Relaxed structures: F-43m BAs(111)B on P-3m1 Pr2O2S(0001)

4 cells of BAs(111)B on 3 of Pr2O2S(0001), with [1-10] along [1-100]; the film is strained by +2.4% and +2.4% in the plane and −0.4% along its normal. The learned potential PET-MAD placed the film on the substrate, for up to three pairs of terminations. DFT then relaxed up to 6 Å on each side of the interface, with the rest of the substrate held and the rest of the film rigid, and the same atoms of each slab alone.

The interface (32 As, 32 B, 18 O, 18 Pr and 9 S atoms), relaxed in r2SCAN+rVV10:
109
Lattice="0 6.9228 0 -5.9954 -3.4614 0 0 0 56" pbc="T T F"
O -2.003 -1.157 7.421
O -4.002 2.304 7.421
O -0.005 2.304 7.421
Pr -4.003 -2.31 8.007
Pr -2.004 1.151 8.007
Pr -0.006 4.613 8.007
S -4.002 0.001 9.989
S -0.005 0.001 9.989
S -2.003 3.462 9.989
Pr -2.005 -1.156 11.957
Pr -4.003 2.305 11.957
Pr -0.006 2.305 11.957
O -3.997 -2.308 12.609
O -1.998 1.154 12.609
O 0 4.615 12.609
O -1.998 -1.154 14.383
O -3.997 2.308 14.383
O 0 2.308 14.383
Pr -3.997 -2.308 15.006
Pr -1.998 1.154 15.006
Pr 0 4.615 15.006
S -3.997 0 16.928
S 0 0 16.928
S -1.998 3.461 16.928
Pr -1.998 -1.154 18.851
Pr -3.997 2.308 18.851
Pr 0 2.308 18.851
O -3.997 -2.308 19.474
O -1.998 1.154 19.474
O 0 4.615 19.474
O -1.998 -1.154 21.247
O -3.997 2.308 21.247
O 0 2.308 21.247
Pr -1.996 1.148 21.874
Pr -3.998 4.608 21.875
Pr 0 4.615 21.868
S -4.009 0.036 23.807
S -1.978 3.486 23.808
S -0.001 6.825 23.791
Pr -5.988 -1.299 25.605
Pr -2.132 -1.13 25.768
Pr -3.851 2.318 25.81
O -4.062 -2.345 26.074
O -1.915 1.117 26.109
O -5.966 1.083 26.382
B -0.217 4.496 27.691
As -3.166 1.032 28.998
As -2.976 4.479 28.965
As -0.128 2.834 29.093
As -0.133 6.113 29.119
B -5.002 -2.451 29.557
B -2.14 -0.702 29.768
B -2.128 2.742 29.769
B -5.045 1.008 29.923
As -5.099 -2.454 31.75
As -2.111 -0.712 31.83
As -2.105 2.737 31.829
As -5.1 1.006 31.918
B -4.099 -0.731 32.507
B -1.102 1.01 32.49
B -4.096 2.745 32.504
B -1.116 4.472 32.518
As -4.102 -0.721 34.576
As -1.104 1.01 34.576
As -4.102 2.74 34.576
As -1.104 4.471 34.576
B -3.102 1.01 35.25
B -0.104 2.74 35.25
B -3.102 4.471 35.25
B -0.104 6.202 35.25
As -3.102 1.01 37.324
As -0.105 2.74 37.324
As -3.102 4.471 37.324
As -0.105 6.202 37.324
B -5.1 -2.452 37.998
B -2.103 -0.721 37.998
B -5.1 1.01 37.998
B -2.103 2.74 37.998
As -5.101 -2.452 40.071
As -2.103 -0.721 40.071
As -5.101 1.009 40.071
As -2.103 2.74 40.071
B -4.101 -0.721 40.745
B -1.103 1.01 40.745
B -4.101 2.74 40.745
B -1.103 4.471 40.745
As -4.102 -0.721 42.819
As -1.104 1.01 42.819
As -4.102 2.74 42.819
As -1.104 4.471 42.819
B -3.102 1.01 43.493
B -0.104 2.74 43.493
B -3.102 4.471 43.493
B -0.104 6.202 43.493
As -3.107 1.006 45.556
As -0.103 2.742 45.556
As -3.105 4.474 45.556
As -0.106 6.203 45.56
B -5.1 -2.447 46.242
B -2.11 -0.722 46.244
B -5.101 1.005 46.243
B -2.105 2.738 46.188
As -2.108 2.74 48.327
As -5.053 -2.362 48.397
As -2.217 -0.721 48.4
As -5.054 0.923 48.399
B -1.064 0.931 48.523
B -4.195 2.741 48.521
B -1.064 4.55 48.521

The strained slab of F-43m BAs(111)B alone (32 As and 32 B atoms), relaxed in r2SCAN+rVV10:
64
Lattice="0 6.9228 0 -5.9954 -3.4614 0 0 0 33.6" pbc="T T F"
B -2.096 2.649 6.697
As -0.097 6.111 7.175
As -3.073 0.957 7.415
As -0.142 2.649 7.415
As -3.073 4.341 7.415
B -5.147 -2.636 8.045
B -1.988 -0.812 8.045
B -5.147 1.013 8.045
B -2.095 2.65 8.41
As -5.093 -2.543 10.153
As -2.095 -0.812 10.154
As -5.093 0.919 10.154
As -2.095 2.65 10.354
B -4.094 -0.812 10.85
B -1.084 0.897 10.883
B -4.119 2.65 10.883
B -1.083 4.402 10.883
As -4.094 -0.812 12.947
As -1.096 0.919 12.947
As -4.094 2.65 12.947
As -1.096 4.38 12.947
B -3.094 0.919 13.622
B -0.096 2.65 13.622
B -3.094 4.38 13.622
B -0.096 6.111 13.622
As -3.094 0.919 15.695
As -0.097 2.65 15.695
As -3.094 4.38 15.695
As -0.097 6.111 15.695
B -5.093 -2.542 16.369
B -2.095 -0.812 16.369
B -5.093 0.919 16.369
B -2.095 2.65 16.369
As -5.093 -2.542 18.443
As -2.095 -0.812 18.443
As -5.093 0.919 18.443
As -2.095 2.65 18.443
B -4.093 -0.812 19.117
B -1.096 0.919 19.117
B -4.093 2.65 19.117
B -1.096 4.38 19.117
As -4.094 -0.812 21.191
As -1.096 0.919 21.191
As -4.094 2.65 21.191
As -1.096 4.38 21.191
B -3.094 0.919 21.865
B -0.096 2.65 21.865
B -3.094 4.38 21.865
B -0.096 6.111 21.865
As -3.099 0.915 23.927
As -0.095 2.651 23.928
As -3.097 4.384 23.927
As -0.098 6.113 23.931
B -5.092 -2.537 24.613
B -2.102 -0.813 24.616
B -5.093 0.915 24.615
B -2.097 2.648 24.56
As -2.1 2.65 26.699
As -5.045 -2.453 26.769
As -2.209 -0.811 26.771
As -5.046 0.833 26.771
B -1.056 0.841 26.895
B -4.187 2.651 26.892
B -1.056 4.46 26.892

The interface (32 As, 32 B, 18 O, 18 Pr and 9 S atoms), relaxed in r2SCAN+rVV10:
109
Lattice="0 6.9228 0 -5.9954 -3.4614 0 0 0 57.6" pbc="T T F"
O -2.003 -1.157 7.174
O -4.002 2.304 7.174
O -0.005 2.304 7.174
Pr -4.003 -2.31 7.76
Pr -2.004 1.151 7.76
Pr -0.006 4.613 7.76
S -4.002 0.001 9.742
S -0.005 0.001 9.742
S -2.003 3.462 9.742
Pr -2.005 -1.156 11.711
Pr -4.003 2.305 11.711
Pr -0.006 2.305 11.711
O -3.997 -2.308 12.362
O -1.998 1.154 12.362
O 0 4.615 12.362
O -1.998 -1.154 14.136
O -3.997 2.308 14.136
O 0 2.308 14.136
Pr -3.997 -2.308 14.759
Pr -1.998 1.154 14.759
Pr 0 4.615 14.759
S -3.997 0 16.681
S 0 0 16.681
S -1.998 3.461 16.681
Pr -1.998 -1.154 18.604
Pr -3.997 2.308 18.604
Pr 0 2.308 18.604
O -3.997 -2.308 19.227
O -1.998 1.154 19.227
O 0 4.615 19.227
O -1.998 -1.154 21.001
O -3.997 2.308 21.001
O 0 2.308 21.001
Pr -3.997 -2.308 21.631
Pr -1.999 1.154 21.63
Pr 0 4.615 21.629
S -3.998 0.002 23.558
S -0.004 -0.001 23.557
S -1.997 3.459 23.558
Pr -5.994 -1.136 25.506
Pr -4.017 2.302 25.503
Pr -1.988 5.756 25.506
O -4.001 -2.309 26.011
O -2.001 1.153 26.042
O -0.002 4.616 26.098
As -2.941 -0.54 28.589
As -0.082 1.186 28.586
As -3 2.802 28.589
B -2.013 1.139 29.507
B -4.472 -1.355 29.715
B -4.599 3.735 29.72
B -2.945 4.54 29.716
As -4.965 -0.617 31.605
As -2.01 1.148 31.56
As -4.995 2.936 31.606
As -2.06 4.594 31.605
B -1.022 -0.579 32.237
B -3.999 1.16 32.237
B -1.006 2.868 32.236
B -4.006 -2.311 32.388
As -4.007 -2.312 34.356
As -1.01 -0.581 34.356
As -4.007 1.15 34.356
As -1.01 2.881 34.356
B -3.008 -0.581 35.03
B -0.01 1.15 35.03
B -3.008 2.881 35.03
B -0.01 4.611 35.03
As -3.008 -0.581 37.103
As -0.01 1.15 37.103
As -3.008 2.88 37.103
As -0.01 4.611 37.103
B -5.006 -0.581 37.777
B -2.008 1.15 37.777
B -5.006 2.881 37.777
B -2.008 4.611 37.777
As -5.007 -0.581 39.851
As -2.009 1.15 39.851
As -5.007 2.88 39.851
As -2.009 4.611 39.851
B -4.007 -2.312 40.525
B -1.009 -0.581 40.525
B -4.007 1.15 40.525
B -1.009 2.881 40.525
As -4.007 -2.312 42.599
As -1.01 -0.581 42.599
As -4.007 1.15 42.599
As -1.01 2.881 42.599
B -3.008 -0.581 43.273
B -0.01 1.15 43.273
B -3.008 2.881 43.273
B -0.01 4.611 43.273
As -3.025 -0.554 45.332
As -5.978 1.151 45.331
As -3.025 2.855 45.331
As -0.013 1.151 45.392
B -2.011 4.61 45.736
B -5.015 -0.591 46.088
B -1.997 1.149 46.09
B -5.015 2.891 46.087
As -2.012 4.611 47.7
As -5.013 -0.585 48.298
As -2.004 1.151 48.3
As -5.014 2.887 48.295
B -4.009 1.151 48.493
B -1.136 3.097 48.785
B -3.764 4.61 48.781
B -1.139 6.123 48.784
As -2.011 4.613 50.326

The strained slab of F-43m BAs(111)B alone (32 As and 32 B atoms), relaxed in r2SCAN+rVV10:
64
Lattice="0 6.9228 0 -5.9954 -3.4614 0 0 0 35.84" pbc="T T F"
As -3.001 -0.563 6.942
As -0.039 1.146 6.936
As -3.006 2.857 6.939
B -2.005 1.163 7.926
B -4.531 -1.429 8.207
B -4.529 3.715 8.201
B -2.989 4.608 8.209
As -2.013 1.151 9.993
As -4.978 -0.636 10.078
As -4.979 2.934 10.077
As -2.076 4.612 10.079
B -1.02 -0.569 10.701
B -3.998 1.149 10.702
B -1.02 2.869 10.702
B -4.011 -2.312 10.879
As -4.011 -2.312 12.829
As -1.014 -0.581 12.829
As -4.011 1.149 12.829
As -1.014 2.88 12.829
B -3.012 -0.581 13.503
B -0.014 1.149 13.503
B -3.012 2.88 13.503
B -0.014 4.611 13.503
As -3.012 -0.581 15.576
As -0.015 1.149 15.576
As -3.012 2.88 15.576
As -0.015 4.611 15.576
B -5.01 -0.581 16.25
B -2.013 1.149 16.25
B -5.01 2.88 16.25
B -2.013 4.611 16.25
As -5.011 -0.581 18.324
As -2.013 1.149 18.324
As -5.011 2.88 18.324
As -2.013 4.611 18.324
B -4.011 -2.312 18.998
B -1.013 -0.581 18.998
B -4.011 1.149 18.998
B -1.013 2.88 18.998
As -4.011 -2.312 21.072
As -1.014 -0.581 21.072
As -4.011 1.149 21.072
As -1.014 2.88 21.072
B -3.012 -0.581 21.746
B -0.014 1.149 21.746
B -3.012 2.88 21.746
B -0.014 4.611 21.746
As -3.029 -0.555 23.805
As -5.982 1.15 23.804
As -3.029 2.854 23.804
As -0.017 1.151 23.864
B -2.016 4.609 24.209
B -5.019 -0.592 24.561
B -2.002 1.149 24.563
B -5.019 2.891 24.56
As -2.016 4.611 26.173
As -5.018 -0.586 26.771
As -2.008 1.15 26.773
As -5.018 2.887 26.768
B -4.013 1.15 26.966
B -1.14 3.096 27.258
B -3.768 4.609 27.254
B -1.143 6.122 27.257
As -2.015 4.613 28.799
